Relaxed structures from a DFT study of B at the Σ7 (321)[-111] symmetric tilt grain boundary in bcc Mo

They can include metastable forms and reference structures, such as a clean host or a free molecule. Learned potentials proposed many of the starting structures, and made any amorphous part.

A periodic cell (BMo150), relaxed in r2SCAN with the first 20 atoms held:
151
Lattice="7.2764 6.8065 0 -6.3669 6.8065 0 0 0 25.7458" pbc="T T T"
Mo -0.894 1.156 0.536
Mo -4.533 7.961 0.536
Mo -1.804 7.962 0.536
Mo 0.925 7.962 0.536
Mo 3.654 7.962 0.536
Mo -1.869 3.673 0.943
Mo 0.859 3.672 0.943
Mo 3.588 3.673 0.943
Mo -0.05 10.479 0.943
Mo 2.678 10.479 0.943
Mo 0.036 1.312 23.963
Mo -3.602 8.119 23.963
Mo -0.873 8.119 23.963
Mo 1.855 8.119 23.963
Mo 4.584 8.119 23.963
Mo -2.767 5.698 24.999
Mo -0.039 5.698 24.999
Mo 2.69 5.698 24.999
Mo 5.419 5.698 24.999
Mo 1.78 12.504 24.999
Mo -5.461 6.016 2.04
Mo -2.733 6.016 2.041
Mo -0.003 6.016 2.037
Mo 2.727 6.017 2.038
Mo 5.454 6.016 2.04
Mo -0.007 1.716 2.889
Mo -3.645 8.523 2.888
Mo -0.915 8.524 2.887
Mo 1.812 8.524 2.89
Mo 4.54 8.523 2.892
Mo -3.632 4.105 3.632
Mo -0.902 4.105 3.629
Mo 1.827 4.106 3.629
Mo -1.81 10.913 3.63
Mo 0.916 10.911 3.633
Mo -4.557 6.551 4.529
Mo -1.826 6.552 4.526
Mo 0.903 6.552 4.526
Mo 3.632 6.553 4.531
Mo 6.358 6.552 4.53
Mo -1.823 2.194 5.365
Mo 0.907 2.194 5.36
Mo -2.727 9 5.356
Mo -0.002 9.002 5.366
Mo 2.726 9.001 5.369
Mo -2.722 4.617 6.176
Mo 0.013 4.619 6.176
Mo 2.745 4.621 6.175
Mo -0.898 11.425 6.184
Mo 1.827 11.427 6.183
Mo 0.007 0.261 7.041
Mo -3.629 7.069 7.031
Mo -0.899 7.073 7.03
Mo 1.833 7.073 7.038
Mo 4.555 7.071 7.047
Mo -0.903 2.695 7.897
Mo 1.85 2.688 7.877
Mo -1.808 9.505 7.907
Mo 0.921 9.502 7.92
Mo 3.645 9.507 7.919
Mo -4.533 5.098 8.678
Mo -1.806 5.109 8.656
Mo 0.946 5.124 8.655
Mo 3.669 5.11 8.683
Mo 0.018 11.912 8.687
Mo -5.429 7.575 9.543
Mo -2.699 7.596 9.543
Mo 0.029 7.61 9.544
Mo 2.762 7.605 9.575
Mo 5.482 7.605 9.566
Mo 0.123 3.16 10.398
Mo 2.792 3.154 10.534
Mo -2.673 3.178 10.605
Mo -0.866 9.953 10.552
Mo 1.859 9.96 10.572
Mo -3.67 5.611 11.034
Mo -0.91 5.614 11.014
Mo 1.823 5.597 11.044
Mo 4.539 5.593 11.073
Mo 0.881 12.391 11.063
Mo -0.825 1.243 12.141
Mo -4.47 7.935 12.125
Mo -1.74 7.932 12.146
Mo 0.975 7.932 12.144
Mo 3.695 7.933 12.177
B -0.985 3.676 12.276
Mo -2.719 5.487 13.337
Mo -0.032 5.526 13.399
Mo 2.686 5.573 13.384
Mo 5.431 5.605 13.39
Mo 1.807 12.399 13.373
Mo 0.912 3.06 13.852
Mo -2.714 9.891 13.866
Mo -0.002 9.907 13.871
Mo 2.685 9.887 13.905
Mo -1.915 3.059 14.112
Mo -4.556 7.526 14.905
Mo -1.851 7.521 14.898
Mo 0.869 7.539 14.913
Mo 6.333 7.534 14.93
Mo 3.589 7.521 14.951
Mo -3.67 5.074 15.786
Mo -0.928 5.065 15.8
Mo 1.799 5.055 15.774
Mo 4.53 5.061 15.767
Mo 0.894 11.875 15.769
Mo 2.702 2.667 16.513
Mo -0.942 9.479 16.518
Mo 1.777 9.477 16.532
Mo -0.02 2.66 16.554
Mo 4.498 9.466 16.591
Mo -2.737 7.048 17.415
Mo -0.012 7.048 17.418
Mo 2.708 7.035 17.424
Mo 5.445 7.04 17.432
Mo -5.468 7.051 17.417
Mo -1.831 4.613 18.27
Mo 0.904 4.606 18.26
Mo 3.63 4.606 18.255
Mo -0.008 11.417 18.255
Mo 2.714 11.425 18.264
Mo -0.919 2.196 19.086
Mo 1.811 2.195 19.078
Mo -1.835 9.004 19.069
Mo 0.891 9.003 19.075
Mo 3.618 9.004 19.082
Mo -3.647 6.568 19.931
Mo -0.917 6.567 19.932
Mo 1.81 6.565 19.933
Mo 4.539 6.564 19.933
Mo 0.902 13.374 19.934
Mo -2.733 4.146 20.805
Mo -0.002 4.145 20.804
Mo 2.727 4.145 20.803
Mo -0.914 10.953 20.801
Mo 1.812 10.953 20.807
Mo 0.906 1.739 21.579
Mo -2.733 8.546 21.577
Mo -0.008 8.545 21.576
Mo 2.72 8.545 21.579
Mo 5.45 8.546 21.58
Mo -4.558 6.086 22.445
Mo -1.829 6.085 22.444
Mo 0.899 6.085 22.445
Mo 3.628 6.084 22.444
Mo 6.355 6.085 22.445
Mo -0.922 3.717 23.415
Mo 1.807 3.716 23.416
Mo -1.832 10.523 23.415
Mo 0.897 10.523 23.411
Mo 3.626 10.523 23.416

A periodic cell (BMo150), relaxed in r2SCAN with the first 20 atoms held:
151
Lattice="7.2764 6.8065 0 -6.3669 6.8065 0 0 0 25.7458" pbc="T T T"
Mo -0.894 1.156 0.536
Mo -4.533 7.961 0.536
Mo -1.804 7.962 0.536
Mo 0.925 7.962 0.536
Mo 3.654 7.962 0.536
Mo -1.869 3.673 0.943
Mo 0.859 3.672 0.943
Mo 3.588 3.673 0.943
Mo -0.05 10.479 0.943
Mo 2.678 10.479 0.943
Mo 0.036 1.312 23.963
Mo -3.602 8.119 23.963
Mo -0.873 8.119 23.963
Mo 1.855 8.119 23.963
Mo 4.584 8.119 23.963
Mo -2.767 5.698 24.999
Mo -0.039 5.698 24.999
Mo 2.69 5.698 24.999
Mo 5.419 5.698 24.999
Mo 1.78 12.504 24.999
Mo -5.479 5.986 2.039
Mo -2.751 5.986 2.039
Mo -0.021 5.987 2.039
Mo 2.707 5.985 2.038
Mo 5.436 5.986 2.039
Mo -0.026 1.665 2.895
Mo -3.662 8.471 2.893
Mo -0.934 8.471 2.894
Mo 1.793 8.471 2.895
Mo 4.522 8.472 2.894
Mo -3.658 4.048 3.627
Mo -0.929 4.049 3.627
Mo 1.801 4.049 3.628
Mo -1.837 10.856 3.628
Mo 0.891 10.856 3.628
Mo -4.587 6.476 4.53
Mo -1.859 6.475 4.531
Mo 0.869 6.476 4.53
Mo 3.597 6.475 4.53
Mo 6.327 6.475 4.529
Mo -1.86 2.105 5.364
Mo 0.871 2.104 5.359
Mo -2.767 8.912 5.362
Mo -0.041 8.912 5.364
Mo 2.686 8.913 5.364
Mo -2.762 4.522 6.184
Mo -0.033 4.52 6.18
Mo 2.693 4.519 6.181
Mo -0.944 11.325 6.181
Mo 1.787 11.324 6.183
Mo -0.038 0.145 7.034
Mo -3.674 6.956 7.04
Mo -0.948 6.957 7.04
Mo 1.776 6.957 7.039
Mo 4.504 6.953 7.035
Mo -0.951 2.568 7.893
Mo 1.782 2.568 7.893
Mo -1.859 9.378 7.899
Mo 0.863 9.38 7.904
Mo 3.593 9.376 7.899
Mo -4.585 4.981 8.697
Mo -1.86 4.984 8.694
Mo 0.865 4.989 8.692
Mo 3.593 4.985 8.693
Mo -0.041 11.789 8.693
Mo -5.484 7.423 9.538
Mo 2.687 7.446 9.55
Mo 5.415 7.428 9.538
Mo -2.758 7.43 9.554
Mo -0.042 7.437 9.559
Mo -0.058 3.015 10.428
Mo -2.779 3.028 10.476
Mo 2.685 3.025 10.473
Mo -0.957 9.834 10.498
Mo 1.778 9.834 10.492
Mo -3.69 5.416 11.118
Mo -0.971 5.401 11.136
Mo 1.744 5.425 11.108
Mo 4.467 5.412 11.098
Mo 0.841 12.222 11.101
Mo -0.963 1.043 12.026
Mo -4.577 7.883 12.062
Mo -1.841 7.904 12.106
Mo 0.893 7.909 12.098
Mo 3.617 7.886 12.098
Mo 0.761 3.326 13.045
Mo 2.687 5.745 13.424
Mo 5.399 5.706 13.424
Mo -2.794 5.77 13.443
Mo 1.756 12.54 13.416
Mo -0.074 5.816 13.455
Mo -1.88 3.242 13.675
Mo 2.738 10.02 13.735
Mo -2.713 9.992 13.791
Mo 0.044 9.991 13.76
Mo 6.371 7.725 14.835
B 1.683 3.11 14.915
Mo -4.529 7.717 14.927
Mo -1.805 7.705 14.946
Mo 0.939 7.714 14.925
Mo 3.659 7.689 14.909
Mo -3.634 5.174 15.772
Mo -0.912 5.197 15.786
Mo 1.841 5.165 15.777
Mo 4.582 5.192 15.788
Mo 0.929 11.995 15.761
Mo 0.033 2.808 16.479
Mo -0.861 9.606 16.527
Mo 1.838 9.601 16.503
Mo 4.558 9.604 16.481
Mo 2.869 2.773 16.686
Mo -2.685 7.133 17.435
Mo -5.42 7.166 17.402
Mo 0.042 7.154 17.421
Mo 2.769 7.165 17.417
Mo 5.502 7.176 17.387
Mo -1.787 4.701 18.243
Mo 2.757 11.514 18.247
Mo 0.949 4.707 18.259
Mo 3.691 4.736 18.273
Mo 0.041 11.524 18.253
Mo -0.889 2.287 19.057
Mo 1.836 2.281 19.099
Mo -1.767 9.084 19.105
Mo 0.939 9.091 19.072
Mo 3.662 9.091 19.059
Mo -3.614 6.637 19.929
Mo -0.881 6.637 19.932
Mo 1.844 6.644 19.93
Mo 4.578 6.652 19.926
Mo 0.932 13.45 19.923
Mo -2.703 4.202 20.791
Mo 0.022 4.203 20.797
Mo 2.759 4.206 20.802
Mo -0.879 11.012 20.802
Mo 1.846 11.012 20.793
Mo 0.918 1.792 21.577
Mo -2.714 8.596 21.583
Mo 0.021 8.597 21.586
Mo 2.744 8.598 21.575
Mo 5.469 8.598 21.575
Mo -4.541 6.118 22.436
Mo -1.812 6.117 22.438
Mo 0.918 6.118 22.437
Mo 3.647 6.12 22.438
Mo 6.377 6.122 22.435
Mo -0.914 3.735 23.404
Mo 1.815 3.734 23.409
Mo -1.82 10.542 23.41
Mo 0.907 10.542 23.409
Mo 3.634 10.54 23.406

A periodic cell (BMo150), relaxed in r2SCAN with the first 20 atoms held:
151
Lattice="7.2764 6.8065 0 -6.3669 6.8065 0 0 0 25.7458" pbc="T T T"
Mo -0.894 1.156 0.536
Mo -4.533 7.961 0.536
Mo -1.804 7.962 0.536
Mo 0.925 7.962 0.536
Mo 3.654 7.962 0.536
Mo -1.869 3.673 0.943
Mo 0.859 3.672 0.943
Mo 3.588 3.673 0.943
Mo -0.05 10.479 0.943
Mo 2.678 10.479 0.943
Mo 0.036 1.312 23.963
Mo -3.602 8.119 23.963
Mo -0.873 8.119 23.963
Mo 1.855 8.119 23.963
Mo 4.584 8.119 23.963
Mo -2.767 5.698 24.999
Mo -0.039 5.698 24.999
Mo 2.69 5.698 24.999
Mo 5.419 5.698 24.999
Mo 1.78 12.504 24.999
Mo -5.468 5.993 2.036
Mo -2.74 5.994 2.037
Mo -0.012 5.993 2.037
Mo 2.718 5.995 2.038
Mo 5.446 5.994 2.036
Mo -0.015 1.679 2.891
Mo -3.653 8.485 2.892
Mo -0.922 8.483 2.89
Mo 1.806 8.484 2.891
Mo 4.534 8.485 2.892
Mo -3.642 4.064 3.628
Mo -0.915 4.063 3.627
Mo 1.814 4.064 3.627
Mo -1.823 10.87 3.626
Mo 0.906 10.87 3.626
Mo -4.568 6.495 4.528
Mo -1.839 6.495 4.528
Mo 0.888 6.495 4.529
Mo 3.616 6.495 4.526
Mo 6.346 6.495 4.526
Mo -1.84 2.131 5.363
Mo 0.89 2.129 5.363
Mo -2.744 8.933 5.357
Mo -0.015 8.934 5.357
Mo 2.711 8.935 5.36
Mo -2.736 4.545 6.184
Mo -0.009 4.549 6.184
Mo 2.72 4.545 6.176
Mo -0.918 11.352 6.176
Mo 1.812 11.352 6.179
Mo -0.014 0.179 7.032
Mo -3.647 6.979 7.03
Mo -0.917 6.982 7.039
Mo 1.809 6.984 7.038
Mo 4.535 6.988 7.033
Mo -0.927 2.61 7.899
Mo 1.808 2.604 7.883
Mo -1.822 9.403 7.88
Mo 0.908 9.407 7.888
Mo 3.621 9.415 7.904
Mo -4.55 5.017 8.695
Mo -1.821 5.017 8.703
Mo 0.903 5.018 8.7
Mo 3.634 5.029 8.684
Mo -0.008 11.823 8.679
Mo -5.474 7.469 9.516
Mo -2.725 7.461 9.54
Mo 5.444 7.488 9.547
Mo 0.012 7.464 9.552
Mo 2.724 7.472 9.557
Mo 2.728 3.051 10.413
Mo -0.878 9.875 10.434
Mo -2.73 3.065 10.498
Mo -0.014 3.067 10.485
Mo 1.819 9.878 10.505
Mo 1.803 5.426 11.143
Mo -3.665 5.463 11.121
Mo -0.935 5.46 11.132
Mo 4.517 5.481 11.091
Mo 0.869 12.284 11.077
Mo -4.572 7.904 12.014
Mo -0.882 1.14 12.108
Mo -1.75 7.94 12.068
Mo 0.963 7.936 12.102
Mo 3.681 7.939 12.113
Mo -2.605 10.301 12.955
Mo 5.459 5.767 13.435
Mo 1.74 12.484 13.419
Mo -0.043 5.766 13.457
Mo 2.679 5.814 13.461
Mo -2.805 5.871 13.459
Mo -1.744 3.246 13.731
B -3.361 8.485 13.724
Mo 0.989 3.199 13.778
Mo 0.094 9.974 13.768
Mo 2.801 10.012 13.768
Mo 0.955 7.699 14.939
Mo 3.661 7.713 14.94
Mo 6.335 7.688 14.92
Mo -1.738 7.727 14.981
Mo -4.676 7.537 15.054
Mo -3.629 5.136 15.782
Mo 1.828 5.149 15.792
Mo 4.543 5.136 15.766
Mo -0.903 5.16 15.778
Mo 0.888 11.933 15.79
Mo 2.723 2.749 16.506
Mo -0.007 2.763 16.51
Mo 1.824 9.581 16.539
Mo 4.549 9.587 16.522
Mo -0.903 9.582 16.567
Mo -2.723 7.124 17.425
Mo 0.026 7.128 17.436
Mo 2.746 7.128 17.428
Mo 5.457 7.122 17.424
Mo -5.484 7.102 17.474
Mo 0.921 4.68 18.249
Mo -1.806 4.686 18.258
Mo 3.649 4.683 18.254
Mo 0.001 11.485 18.273
Mo 2.736 11.482 18.269
Mo -0.91 2.267 19.077
Mo 1.823 2.26 19.061
Mo -1.82 9.062 19.082
Mo 0.914 9.064 19.084
Mo 3.645 9.065 19.078
Mo -3.631 6.618 19.939
Mo -0.902 6.617 19.932
Mo 1.828 6.617 19.936
Mo 4.551 6.619 19.936
Mo 0.91 13.431 19.942
Mo -2.719 4.188 20.802
Mo 0.012 4.185 20.797
Mo 2.738 4.185 20.795
Mo -0.902 10.991 20.804
Mo 1.828 10.991 20.804
Mo 0.91 1.777 21.582
Mo -2.732 8.581 21.576
Mo 0.001 8.581 21.581
Mo 2.731 8.581 21.582
Mo 5.458 8.585 21.581
Mo -4.549 6.109 22.44
Mo -1.82 6.108 22.443
Mo 0.907 6.106 22.441
Mo 3.635 6.107 22.443
Mo 6.364 6.107 22.442
Mo -0.919 3.728 23.409
Mo 1.809 3.729 23.412
Mo -1.831 10.536 23.413
Mo 0.901 10.536 23.413
Mo 3.629 10.536 23.413

A periodic cell (BMo150), relaxed in r2SCAN with the first 20 atoms held:
151
Lattice="7.2764 6.8065 0 -6.3669 6.8065 0 0 0 25.7458" pbc="T T T"
Mo -0.894 1.156 0.536
Mo -4.533 7.961 0.536
Mo -1.804 7.962 0.536
Mo 0.925 7.962 0.536
Mo 3.654 7.962 0.536
Mo -1.869 3.673 0.943
Mo 0.859 3.672 0.943
Mo 3.588 3.673 0.943
Mo -0.05 10.479 0.943
Mo 2.678 10.479 0.943
Mo 0.036 1.312 23.963
Mo -3.602 8.119 23.963
Mo -0.873 8.119 23.963
Mo 1.855 8.119 23.963
Mo 4.584 8.119 23.963
Mo -2.767 5.698 24.999
Mo -0.039 5.698 24.999
Mo 2.69 5.698 24.999
Mo 5.419 5.698 24.999
Mo 1.78 12.504 24.999
Mo -5.471 5.994 2.037
Mo -2.743 5.994 2.035
Mo -0.015 5.994 2.035
Mo 2.715 5.994 2.035
Mo 5.443 5.994 2.034
Mo -0.017 1.677 2.89
Mo -3.655 8.484 2.89
Mo -0.927 8.484 2.89
Mo 1.801 8.485 2.89
Mo 4.53 8.485 2.892
Mo -3.647 4.063 3.625
Mo -0.919 4.063 3.625
Mo 1.81 4.063 3.624
Mo -1.828 10.87 3.625
Mo 0.901 10.87 3.624
Mo -4.573 6.494 4.525
Mo -1.846 6.494 4.526
Mo 0.882 6.493 4.524
Mo 3.611 6.494 4.523
Mo 6.341 6.495 4.527
Mo -1.845 2.127 5.357
Mo 0.884 2.127 5.358
Mo -2.753 8.933 5.356
Mo -0.025 8.933 5.357
Mo 2.702 8.935 5.359
Mo -2.744 4.543 6.179
Mo -0.016 4.543 6.176
Mo 2.712 4.545 6.173
Mo -0.924 11.35 6.174
Mo 1.805 11.352 6.177
Mo -0.017 0.175 7.029
Mo -3.654 6.981 7.032
Mo -0.924 6.984 7.029
Mo 1.799 6.985 7.029
Mo 4.526 6.987 7.03
Mo -0.927 2.604 7.895
Mo 1.804 2.598 7.888
Mo -1.834 9.406 7.888
Mo 0.89 9.41 7.897
Mo 3.614 9.415 7.893
Mo -4.559 5.02 8.69
Mo -1.833 5.016 8.692
Mo 0.895 5.018 8.683
Mo 3.618 5.012 8.672
Mo -0.015 11.82 8.678
Mo -5.465 7.471 9.538
Mo -2.715 7.467 9.529
Mo -0.004 7.472 9.543
Mo 2.711 7.476 9.546
Mo 5.425 7.467 9.509
Mo 0 3.043 10.458
Mo -2.744 3.057 10.479
Mo 2.751 3.077 10.454
Mo -0.903 9.872 10.491
Mo 1.812 9.866 10.492
Mo -3.677 5.447 11.111
Mo -0.95 5.452 11.096
Mo 1.773 5.454 11.089
Mo 4.496 5.467 11.076
Mo 0.86 12.255 11.084
Mo -0.968 1.07 11.976
Mo -4.352 7.933 12.011
Mo -1.718 7.936 12.106
Mo 0.945 7.924 12.101
Mo 3.625 7.914 12.106
Mo -2.752 5.708 13.431
Mo -0.015 5.714 13.42
Mo 2.712 5.695 13.412
Mo 5.383 5.674 13.418
Mo 1.753 12.565 13.427
B 0.486 1.165 13.473
Mo -1.848 3.219 13.796
Mo -2.685 9.987 13.815
Mo 0.035 10.005 13.798
Mo 2.76 10.005 13.787
Mo 0.937 3.246 13.949
Mo -1.77 7.668 14.933
Mo 0.919 7.664 14.917
Mo 3.621 7.66 14.918
Mo -4.422 7.641 15.025
Mo 6.321 7.635 14.984
Mo -3.626 5.143 15.777
Mo -0.906 5.16 15.785
Mo 1.83 5.159 15.784
Mo 4.553 5.154 15.787
Mo 0.914 11.956 15.784
Mo 0.001 2.766 16.539
Mo -0.907 9.578 16.525
Mo 1.814 9.576 16.516
Mo 4.54 9.574 16.509
Mo 2.748 2.778 16.558
Mo -5.451 7.128 17.437
Mo -2.694 7.127 17.447
Mo 0.023 7.131 17.425
Mo 2.742 7.137 17.421
Mo 5.455 7.127 17.454
Mo -1.805 4.683 18.26
Mo 0.924 4.692 18.262
Mo 3.648 4.686 18.27
Mo 0.014 11.489 18.266
Mo 2.744 11.491 18.259
Mo -0.908 2.265 19.083
Mo 1.825 2.262 19.085
Mo -1.808 9.069 19.085
Mo 0.915 9.071 19.075
Mo 3.638 9.073 19.079
Mo -3.627 6.622 19.936
Mo -0.896 6.622 19.939
Mo 1.828 6.624 19.938
Mo 4.555 6.624 19.937
Mo 0.919 13.428 19.941
Mo -2.717 4.192 20.803
Mo 0.011 4.19 20.804
Mo 2.74 4.19 20.802
Mo -0.897 10.996 20.803
Mo 1.832 10.997 20.804
Mo 0.913 1.778 21.583
Mo -2.723 8.585 21.583
Mo 0.006 8.585 21.582
Mo 2.732 8.585 21.579
Mo 5.46 8.587 21.579
Mo -4.547 6.109 22.444
Mo -1.819 6.11 22.443
Mo 0.91 6.109 22.444
Mo 3.638 6.109 22.442
Mo 6.367 6.11 22.439
Mo -0.917 3.73 23.412
Mo 1.811 3.73 23.415
Mo -1.827 10.537 23.413
Mo 0.902 10.537 23.412
Mo 3.63 10.536 23.412

A periodic cell (BMo150), relaxed in r2SCAN with the first 20 atoms held:
151
Lattice="7.2764 6.8065 0 -6.3669 6.8065 0 0 0 25.7458" pbc="T T T"
Mo -0.894 1.156 0.536
Mo -4.533 7.961 0.536
Mo -1.804 7.962 0.536
Mo 0.925 7.962 0.536
Mo 3.654 7.962 0.536
Mo -1.869 3.673 0.943
Mo 0.859 3.672 0.943
Mo 3.588 3.673 0.943
Mo -0.05 10.479 0.943
Mo 2.678 10.479 0.943
Mo 0.036 1.312 23.963
Mo -3.602 8.119 23.963
Mo -0.873 8.119 23.963
Mo 1.855 8.119 23.963
Mo 4.584 8.119 23.963
Mo -2.767 5.698 24.999
Mo -0.039 5.698 24.999
Mo 2.69 5.698 24.999
Mo 5.419 5.698 24.999
Mo 1.78 12.504 24.999
Mo -5.458 5.987 2.035
Mo -2.73 5.986 2.035
Mo -0.001 5.987 2.036
Mo 2.729 5.987 2.034
Mo 5.458 5.986 2.035
Mo -0.004 1.667 2.893
Mo -3.638 8.473 2.89
Mo -0.909 8.473 2.891
Mo 1.819 8.473 2.892
Mo 4.546 8.474 2.891
Mo -3.628 4.05 3.626
Mo -0.899 4.051 3.626
Mo 1.831 4.051 3.625
Mo -1.807 10.858 3.627
Mo 0.921 10.857 3.628
Mo -4.55 6.479 4.527
Mo -1.822 6.479 4.527
Mo 0.908 6.48 4.526
Mo 3.636 6.479 4.527
Mo 6.366 6.48 4.527
Mo -1.819 2.111 5.365
Mo 0.914 2.108 5.354
Mo -2.722 8.915 5.354
Mo 0.005 8.916 5.358
Mo 2.729 8.919 5.364
Mo -2.714 4.528 6.182
Mo 0.017 4.525 6.174
Mo 2.745 4.525 6.176
Mo -0.895 11.331 6.178
Mo 1.835 11.328 6.181
Mo 0.013 0.149 7.029
Mo -3.619 6.957 7.03
Mo -0.89 6.96 7.035
Mo 1.833 6.964 7.036
Mo 4.561 6.96 7.034
Mo -0.893 2.577 7.882
Mo 1.849 2.572 7.873
Mo -1.789 9.381 7.879
Mo 0.922 9.387 7.903
Mo 3.652 9.382 7.902
Mo -4.52 4.985 8.696
Mo -1.79 4.989 8.691
Mo 0.939 4.996 8.684
Mo 3.666 4.995 8.688
Mo 0.028 11.796 8.693
Mo -5.411 7.429 9.524
Mo -2.676 7.43 9.541
Mo 5.488 7.44 9.546
Mo 0.033 7.44 9.559
Mo 2.759 7.457 9.553
Mo 0.032 3.011 10.399
Mo 2.817 3.024 10.411
Mo -2.696 3.032 10.482
Mo -0.872 9.84 10.5
Mo 1.851 9.836 10.497
Mo -3.625 5.42 11.113
Mo -0.885 5.402 11.139
Mo 1.83 5.443 11.099
Mo 4.549 5.438 11.097
Mo 0.912 12.235 11.109
Mo -4.45 7.854 12.038
Mo -0.847 1.101 12.056
Mo -1.726 7.884 12.098
Mo 0.981 7.902 12.119
Mo 3.72 7.922 12.102
Mo 1.099 3.344 12.843
Mo -2.764 5.736 13.449
Mo 5.443 5.742 13.429
Mo 2.745 5.766 13.425
Mo 1.789 12.555 13.439
Mo -0.037 5.713 13.491
Mo -2.648 9.978 13.722
Mo 0.04 9.998 13.757
Mo 2.731 10.008 13.78
Mo -1.808 3.224 13.861
B 0.191 3.778 14.715
Mo -4.574 7.741 14.903
Mo -1.85 7.701 14.916
Mo 0.894 7.684 14.933
Mo 3.619 7.689 14.928
Mo 6.364 7.723 14.889
Mo 1.777 5.11 15.749
Mo -3.687 5.19 15.791
Mo 4.545 5.172 15.767
Mo 0.891 11.986 15.776
Mo -1.024 5.252 15.891
Mo -0.936 9.597 16.512
Mo 1.788 9.598 16.505
Mo 4.495 9.59 16.538
Mo -0.066 2.782 16.629
Mo 2.718 2.778 16.556
Mo 2.722 7.137 17.417
Mo 5.443 7.144 17.419
Mo -5.468 7.155 17.42
Mo -2.756 7.176 17.438
Mo 0 7.163 17.439
Mo 3.626 4.704 18.247
Mo -1.859 4.708 18.302
Mo 0.893 4.711 18.276
Mo -0.011 11.509 18.255
Mo 2.709 11.514 18.264
Mo -0.939 2.272 19.102
Mo 1.8 2.282 19.095
Mo -1.833 9.088 19.08
Mo 0.896 9.087 19.068
Mo 3.61 9.08 19.078
Mo -3.656 6.644 19.942
Mo -0.923 6.643 19.941
Mo 1.813 6.633 19.934
Mo 4.536 6.632 19.93
Mo 0.897 13.444 19.93
Mo -2.739 4.2 20.811
Mo -0.006 4.201 20.811
Mo 2.725 4.2 20.802
Mo -0.916 11.009 20.795
Mo 1.81 11.008 20.801
Mo 0.898 1.79 21.585
Mo -2.737 8.596 21.584
Mo -0.007 8.595 21.581
Mo 2.718 8.592 21.578
Mo 5.443 8.593 21.583
Mo -4.562 6.116 22.443
Mo -1.831 6.117 22.443
Mo 0.9 6.115 22.442
Mo 3.628 6.114 22.443
Mo 6.355 6.116 22.441
Mo -0.924 3.734 23.413
Mo 1.805 3.733 23.413
Mo -1.833 10.539 23.411
Mo 0.893 10.539 23.41
Mo 3.621 10.54 23.413
